Relaxed structures: HfZrS3

In HfZrS3, a fraction x of the S atoms was replaced by O. Every composition used one cell of 10 atoms with 6 of these sites, and the atoms and the lattice relaxed.

Hf2Zr2S5O (Cm), relaxed in PBEsol (VASP):
{"group": "Cm", "cell": {"a": 5.973, "b": 10.444, "c": 5.991, "beta": 105.14}, "sites": [["Hf", "4b", 0.4936, 0.1687, 0.9934], ["O", "2a", 0.3066, 0, 0.8156], ["S", "2a", 0.2465, 0.5, 0.2432], ["S", "4b", 0.2284, 0.1698, 0.2645], ["S", "4b", 0.2545, 0.3256, 0.7191], ["Zr", "2a", 0.0101, 0, 0.9702], ["Zr", "2a", 0.4838, 0, 0.5172]]}

Hf2Zr2S3O3 (Cm), relaxed in PBEsol (VASP):
{"group": "Cm", "cell": {"a": 5.79, "b": 9.867, "c": 5.756, "beta": 109.3}, "sites": [["Hf", "4b", 0.4839, 0.1771, 0.9685], ["O", "2a", 0.1892, 0.5, 0.1733], ["O", "4b", 0.2567, 0.343, 0.7848], ["S", "2a", 0.2091, 0, 0.7007], ["S", "4b", 0.2786, 0.1865, 0.2886], ["Zr", "2a", 0.0036, 0, 0.03], ["Zr", "2a", 0.0597, 0.5, 0.5122]]}

Hf2Zr2SO5 (P1), relaxed in PBEsol (VASP):
10
Lattice="2.8292 -4.8201 0.2045 2.6823 4.737 -0.067 -1.7523 -0.1197 5.1558" pbc="T T T"
Zr 0.068 0.018 0.022
O 3.538 -0.012 1.094
O 0.998 -1.596 1.211
S 0.85 1.794 1.653
Zr 1.95 -0.192 2.618
O 0.217 -0.237 4.015
O 2.804 1.281 3.993
O 2.806 -1.713 4.104
Hf 0.998 -1.884 5.144
Hf 0.936 1.508 5.121

HfZrO3 (C2/m), unstable to distortion according to a learned potential, relaxed in PBEsol (VASP):
{"group": "C2/m", "cell": {"a": 5.458, "b": 9.303, "c": 5.302, "beta": 109.62}, "sites": [["Hf", "4g", 0, 0.3183, 0], ["O", "4i", 0.2221, 0.5, 0.2216], ["O", "8j", 0.2379, 0.3314, 0.7506], ["Zr", "2a", 0, 0, 0], ["Zr", "2d", 0, 0.5, 0.5]]}
